Relaxed structures from a DFT study of PF2 adsorbed on Ni/Si-terminated NiSi(111)

They can include metastable forms and reference structures, such as a clean host or a free molecule. Learned potentials proposed many of the starting structures, and made any amorphous part.

A slab (F2Ni42PSi48), relaxed in rev-vdW-DF2 with the first 51 atoms held:
93
Lattice="12.2077 0 0 -3.6401 9.4845 0 0 0 25" pbc="T T F"
Si 10.925 0.632 6
Si 5.643 3.794 6
Si 0.36 6.955 6
Ni 10.224 2.833 6.214
Ni 4.942 5.995 6.214
Ni -0.341 9.156 6.214
Si 5.426 0.475 6.349
Si 0.144 3.637 6.349
Si 7.069 6.798 6.349
Si 1.746 1.488 6.425
Si 8.671 4.65 6.425
Si 3.389 7.811 6.425
Ni 3.874 2.291 6.56
Ni -1.409 5.453 6.56
Ni 5.516 8.614 6.56
Si 8.455 1.331 6.774
Si 3.172 4.492 6.774
Si -2.11 7.654 6.774
Ni 6.365 2.25 7.511
Ni 1.083 5.412 7.511
Ni 8.008 8.573 7.511
Ni -0.119 1.743 7.78
Ni 6.806 4.905 7.78
Ni 1.523 8.066 7.78
Si 9.998 2.662 8.517
Si 4.716 5.824 8.517
Si -0.567 8.985 8.517
Ni 2.372 1.702 8.731
Ni 9.297 4.863 8.731
Ni 4.015 8.025 8.731
Si 6.102 0.357 8.942
Si 4.499 2.505 8.866
Si 0.82 3.518 8.942
Si -0.783 5.667 8.866
Si 7.745 6.68 8.942
Si 6.142 8.828 8.866
Ni 8.229 1.16 9.077
Ni 2.947 4.321 9.077
Ni -2.336 7.483 9.077
Si 0.603 0.2 9.291
Si 7.528 3.361 9.291
Si 2.246 6.522 9.291
Ni 10.721 1.119 10.028
Ni 5.438 4.28 10.028
Ni 0.156 7.441 10.028
Ni 4.236 0.612 10.296
Ni -1.046 3.773 10.296
Ni 5.879 6.934 10.296
Si 2.147 1.531 11.033
Si 9.072 4.692 11.033
Si 3.789 7.854 11.033
Ni 6.737 0.556 11.212
Ni 1.441 3.727 11.234
Ni 8.351 6.888 11.27
Si 8.869 1.356 11.416
Si 3.574 4.503 11.407
Si -1.708 7.654 11.415
Si 5.175 2.361 11.477
Si -0.096 5.527 11.507
Si 6.812 8.707 11.464
Ni 0.38 0.006 11.587
Ni 7.309 3.162 11.571
Ni 2.036 6.349 11.594
Si -0.314 2.229 11.791
Si 6.613 5.377 11.778
Si 1.323 8.559 11.781
Ni 4.472 6.287 12.549
Ni -0.805 9.45 12.534
Ni 9.778 3.144 12.552
Ni 3.289 2.59 12.842
Ni 4.921 8.941 12.835
Ni -1.973 5.764 12.874
Si 6.546 0.307 13.593
Si 1.287 3.443 13.628
Ni 5.729 2.517 13.706
Si 8.207 6.576 13.678
Ni 7.372 8.825 13.703
Ni 0.47 5.687 13.765
Si 0.941 0.032 13.939
Si 7.865 3.182 13.934
Si 9.516 1.227 14.019
Ni -0.484 1.853 13.982
Si 4.214 4.367 13.972
Ni 6.424 5.009 13.963
Si -1.069 7.561 14.045
Ni 1.122 8.195 13.953
Si 2.603 6.376 14.057
Si 4.191 0.903 14.245
Si 5.834 7.245 14.184
Si -1.06 4.06 14.252
P 4.105 7.135 15.683
F 3.796 8.484 16.48
F 4.255 6.202 16.971

A slab (F2Ni42PSi48), relaxed in rev-vdW-DF2 with the first 51 atoms held:
93
Lattice="12.2077 0 0 -3.6401 9.4845 0 0 0 25" pbc="T T F"
Si 10.925 0.632 6
Si 5.643 3.794 6
Si 0.36 6.955 6
Ni 10.224 2.833 6.214
Ni 4.942 5.995 6.214
Ni -0.341 9.156 6.214
Si 5.426 0.475 6.349
Si 0.144 3.637 6.349
Si 7.069 6.798 6.349
Si 1.746 1.488 6.425
Si 8.671 4.65 6.425
Si 3.389 7.811 6.425
Ni 3.874 2.291 6.56
Ni -1.409 5.453 6.56
Ni 5.516 8.614 6.56
Si 8.455 1.331 6.774
Si 3.172 4.492 6.774
Si -2.11 7.654 6.774
Ni 6.365 2.25 7.511
Ni 1.083 5.412 7.511
Ni 8.008 8.573 7.511
Ni -0.119 1.743 7.78
Ni 6.806 4.905 7.78
Ni 1.523 8.066 7.78
Si 9.998 2.662 8.517
Si 4.716 5.824 8.517
Si -0.567 8.985 8.517
Ni 2.372 1.702 8.731
Ni 9.297 4.863 8.731
Ni 4.015 8.025 8.731
Si 6.102 0.357 8.942
Si 4.499 2.505 8.866
Si 0.82 3.518 8.942
Si -0.783 5.667 8.866
Si 7.745 6.68 8.942
Si 6.142 8.828 8.866
Ni 8.229 1.16 9.077
Ni 2.947 4.321 9.077
Ni -2.336 7.483 9.077
Si 0.603 0.2 9.291
Si 7.528 3.361 9.291
Si 2.246 6.522 9.291
Ni 10.721 1.119 10.028
Ni 5.438 4.28 10.028
Ni 0.156 7.441 10.028
Ni 4.236 0.612 10.296
Ni -1.046 3.773 10.296
Ni 5.879 6.934 10.296
Si 2.147 1.531 11.033
Si 9.072 4.692 11.033
Si 3.789 7.854 11.033
Ni 6.732 0.559 11.222
Ni 1.445 3.714 11.199
Ni 8.367 6.895 11.229
Si 8.863 1.36 11.398
Si 3.577 4.505 11.415
Si -1.701 7.676 11.389
Si 5.164 2.367 11.492
Si -0.101 5.529 11.464
Si 6.827 8.703 11.458
Ni 0.4 0.035 11.634
Ni 7.304 3.169 11.579
Ni 2.03 6.331 11.585
Si -0.341 2.232 11.841
Si 6.606 5.388 11.788
Si 1.33 8.552 11.79
Ni 4.499 6.306 12.531
Ni -0.791 9.451 12.543
Ni 9.742 3.152 12.571
Ni -2.001 5.782 12.794
Ni 4.944 8.942 12.844
Ni 3.258 2.621 12.852
Si 6.557 0.313 13.62
Si 1.253 3.522 13.568
Si 8.182 6.581 13.615
Ni 5.688 2.54 13.725
Ni 0.468 5.71 13.704
Ni 7.368 8.848 13.679
Si 7.812 3.238 13.942
Si 2.612 6.378 13.949
Si 9.408 1.258 14.005
Si 4.194 4.42 14.035
Ni 6.399 5.046 13.987
Si -0.965 7.47 14.042
Ni 1.19 8.199 13.984
Si -2.629 9.111 14.021
Ni -0.682 2.058 14.106
Si 4.175 0.916 14.216
Si 5.826 7.25 14.241
Si -1.152 4.234 14.253
P 0.538 1.187 15.577
F 1.669 1.958 16.416
F -0.111 0.447 16.838

A slab (F2Ni42PSi48), relaxed in rev-vdW-DF2 with the first 51 atoms held:
93
Lattice="12.2077 0 0 -3.6401 9.4845 0 0 0 25" pbc="T T F"
Si 10.925 0.632 6
Si 5.643 3.794 6
Si 0.36 6.955 6
Ni 10.224 2.833 6.214
Ni 4.942 5.995 6.214
Ni -0.341 9.156 6.214
Si 5.426 0.475 6.349
Si 0.144 3.637 6.349
Si 7.069 6.798 6.349
Si 1.746 1.488 6.425
Si 8.671 4.65 6.425
Si 3.389 7.811 6.425
Ni 3.874 2.291 6.56
Ni -1.409 5.453 6.56
Ni 5.516 8.614 6.56
Si 8.455 1.331 6.774
Si 3.172 4.492 6.774
Si -2.11 7.654 6.774
Ni 6.365 2.25 7.511
Ni 1.083 5.412 7.511
Ni 8.008 8.573 7.511
Ni -0.119 1.743 7.78
Ni 6.806 4.905 7.78
Ni 1.523 8.066 7.78
Si 9.998 2.662 8.517
Si 4.716 5.824 8.517
Si -0.567 8.985 8.517
Ni 2.372 1.702 8.731
Ni 9.297 4.863 8.731
Ni 4.015 8.025 8.731
Si 6.102 0.357 8.942
Si 4.499 2.505 8.866
Si 0.82 3.518 8.942
Si -0.783 5.667 8.866
Si 7.745 6.68 8.942
Si 6.142 8.828 8.866
Ni 8.229 1.16 9.077
Ni 2.947 4.321 9.077
Ni -2.336 7.483 9.077
Si 0.603 0.2 9.291
Si 7.528 3.361 9.291
Si 2.246 6.522 9.291
Ni 10.721 1.119 10.028
Ni 5.438 4.28 10.028
Ni 0.156 7.441 10.028
Ni 4.236 0.612 10.296
Ni -1.046 3.773 10.296
Ni 5.879 6.934 10.296
Si 2.147 1.531 11.033
Si 9.072 4.692 11.033
Si 3.789 7.854 11.033
Ni 6.728 0.552 11.219
Ni 1.434 3.707 11.23
Si 8.86 1.343 11.412
Si 3.575 4.474 11.41
Si -0.077 5.537 11.436
Ni 8.326 6.895 11.437
Si -1.7 7.661 11.392
Si 6.811 8.728 11.427
Si 5.158 2.358 11.472
Ni 7.299 3.148 11.562
Ni 2.039 6.321 11.567
Ni -3.241 9.482 11.561
Si -0.33 2.212 11.793
Si 1.341 8.544 11.786
Si 6.608 5.347 11.863
Ni 4.48 6.268 12.51
Ni 9.739 3.127 12.559
Ni -0.794 9.442 12.564
Ni -1.954 5.719 12.742
Ni 4.947 8.934 12.842
Ni 3.279 2.593 12.85
Si 6.552 0.26 13.625
Si 1.278 3.435 13.631
Ni 5.677 2.459 13.697
Ni 0.472 5.665 13.673
Ni 7.421 8.89 13.664
Si 0.989 0.297 13.881
Si 7.797 3.053 13.905
Si 2.604 6.345 13.92
Si 6.016 7.157 13.9
Ni -0.558 1.919 14.001
Si 8.848 7.164 13.962
Si -0.965 7.504 13.991
Ni 1.187 8.164 13.983
Si 9.488 1.218 14.053
Si 4.157 4.359 14.08
Si -1.081 4.105 14.184
Ni 6.355 4.887 14.167
Si 4.173 0.873 14.277
P 7.859 5.715 15.42
F 8.94 4.812 16.217
F 7.374 6.487 16.742

A slab (F2Ni42PSi48), relaxed in rev-vdW-DF2 with the first 51 atoms held:
93
Lattice="12.2077 0 0 -3.6401 9.4845 0 0 0 25" pbc="T T F"
Si 10.925 0.632 6
Si 5.643 3.794 6
Si 0.36 6.955 6
Ni 10.224 2.833 6.214
Ni 4.942 5.995 6.214
Ni -0.341 9.156 6.214
Si 5.426 0.475 6.349
Si 0.144 3.637 6.349
Si 7.069 6.798 6.349
Si 1.746 1.488 6.425
Si 8.671 4.65 6.425
Si 3.389 7.811 6.425
Ni 3.874 2.291 6.56
Ni -1.409 5.453 6.56
Ni 5.516 8.614 6.56
Si 8.455 1.331 6.774
Si 3.172 4.492 6.774
Si -2.11 7.654 6.774
Ni 6.365 2.25 7.511
Ni 1.083 5.412 7.511
Ni 8.008 8.573 7.511
Ni -0.119 1.743 7.78
Ni 6.806 4.905 7.78
Ni 1.523 8.066 7.78
Si 9.998 2.662 8.517
Si 4.716 5.824 8.517
Si -0.567 8.985 8.517
Ni 2.372 1.702 8.731
Ni 9.297 4.863 8.731
Ni 4.015 8.025 8.731
Si 6.102 0.357 8.942
Si 4.499 2.505 8.866
Si 0.82 3.518 8.942
Si -0.783 5.667 8.866
Si 7.745 6.68 8.942
Si 6.142 8.828 8.866
Ni 8.229 1.16 9.077
Ni 2.947 4.321 9.077
Ni -2.336 7.483 9.077
Si 0.603 0.2 9.291
Si 7.528 3.361 9.291
Si 2.246 6.522 9.291
Ni 10.721 1.119 10.028
Ni 5.438 4.28 10.028
Ni 0.156 7.441 10.028
Ni 4.236 0.612 10.296
Ni -1.046 3.773 10.296
Ni 5.879 6.934 10.296
Si 2.147 1.531 11.033
Si 9.072 4.692 11.033
Si 3.789 7.854 11.033
Ni 1.438 3.719 11.231
Ni 8.369 6.885 11.23
Ni 6.699 0.558 11.252
Si 8.85 1.338 11.416
Si 3.579 4.528 11.399
Si -1.703 7.692 11.404
Si 5.163 2.387 11.455
Si -0.126 5.529 11.458
Si 6.804 8.694 11.499
Ni 0.386 0.01 11.588
Ni 7.302 3.169 11.583
Ni 2.019 6.315 11.555
Si -0.324 2.222 11.796
Si 6.611 5.392 11.791
Si 1.313 8.532 11.829
Ni 9.769 3.135 12.53
Ni 4.492 6.309 12.527
Ni -0.789 9.474 12.62
Ni 3.259 2.683 12.814
Ni -2.005 5.766 12.847
Ni 4.904 8.949 12.87
Si 6.497 0.309 13.62
Si 1.246 3.431 13.634
Si 8.188 6.622 13.628
Ni 5.73 2.551 13.683
Ni 0.439 5.645 13.669
Ni 7.352 8.85 13.725
Si 7.873 3.217 13.942
Si 2.58 6.306 13.918
Si -1.086 7.535 13.949
Si 0.913 0.06 13.968
Si 9.481 1.251 14.038
Ni -0.519 1.865 13.987
Si 4.235 4.43 14.038
Ni 6.436 5.034 13.984
Ni 1.143 8.141 14.107
Si 4.076 1.147 14.248
Si -1.109 4.066 14.24
Si 5.824 7.237 14.238
P 0.708 9.181 15.927
F 5.452 0.117 16.999
F -0.491 8.943 16.957

A slab (F2Ni42PSi48), relaxed in rev-vdW-DF2 with the first 51 atoms held:
93
Lattice="12.2077 0 0 -3.6401 9.4845 0 0 0 25" pbc="T T F"
Si 10.925 0.632 6
Si 5.643 3.794 6
Si 0.36 6.955 6
Ni 10.224 2.833 6.214
Ni 4.942 5.995 6.214
Ni -0.341 9.156 6.214
Si 5.426 0.475 6.349
Si 0.144 3.637 6.349
Si 7.069 6.798 6.349
Si 1.746 1.488 6.425
Si 8.671 4.65 6.425
Si 3.389 7.811 6.425
Ni 3.874 2.291 6.56
Ni -1.409 5.453 6.56
Ni 5.516 8.614 6.56
Si 8.455 1.331 6.774
Si 3.172 4.492 6.774
Si -2.11 7.654 6.774
Ni 6.365 2.25 7.511
Ni 1.083 5.412 7.511
Ni 8.008 8.573 7.511
Ni -0.119 1.743 7.78
Ni 6.806 4.905 7.78
Ni 1.523 8.066 7.78
Si 9.998 2.662 8.517
Si 4.716 5.824 8.517
Si -0.567 8.985 8.517
Ni 2.372 1.702 8.731
Ni 9.297 4.863 8.731
Ni 4.015 8.025 8.731
Si 6.102 0.357 8.942
Si 4.499 2.505 8.866
Si 0.82 3.518 8.942
Si -0.783 5.667 8.866
Si 7.745 6.68 8.942
Si 6.142 8.828 8.866
Ni 8.229 1.16 9.077
Ni 2.947 4.321 9.077
Ni -2.336 7.483 9.077
Si 0.603 0.2 9.291
Si 7.528 3.361 9.291
Si 2.246 6.522 9.291
Ni 10.721 1.119 10.028
Ni 5.438 4.28 10.028
Ni 0.156 7.441 10.028
Ni 4.236 0.612 10.296
Ni -1.046 3.773 10.296
Ni 5.879 6.934 10.296
Si 2.147 1.531 11.033
Si 9.072 4.692 11.033
Si 3.789 7.854 11.033
Ni 6.734 0.56 11.207
Ni 1.433 3.712 11.242
Ni 8.336 6.89 11.324
Si 8.867 1.344 11.412
Si 3.578 4.489 11.415
Si -0.099 5.54 11.442
Si -1.713 7.667 11.422
Si 5.173 2.361 11.498
Si 6.802 8.706 11.473
Ni -3.26 9.48 11.532
Ni 7.307 3.156 11.572
Ni 2.041 6.327 11.573
Si -0.333 2.212 11.795
Si 6.58 5.352 11.785
Si 1.354 8.555 11.788
Ni 4.497 6.292 12.525
Ni 9.743 3.137 12.557
Ni -0.809 9.441 12.613
Ni -1.981 5.769 12.801
Ni 3.285 2.595 12.862
Ni 4.934 8.937 12.857
Si 6.567 0.323 13.613
Si 1.272 3.411 13.642
Ni 5.703 2.53 13.736
Ni 0.496 5.661 13.661
Ni 7.428 8.833 13.677
Si 0.926 0.323 13.804
Si 8.172 6.483 13.778
Si 2.62 6.349 13.946
Si 9.461 1.229 14.035
Ni -0.593 1.937 14.003
Si 7.831 3.213 13.954
Si 4.198 4.397 14.042
Ni 6.396 5.013 13.995
Si -0.908 7.496 13.993
Ni 1.226 8.185 13.989
Si -1.079 4.127 14.183
Si 5.831 7.237 14.204
Si 4.216 0.894 14.283
P -2.671 7.21 15.444
F -2.238 6.002 16.429
F -3.035 8.213 16.644
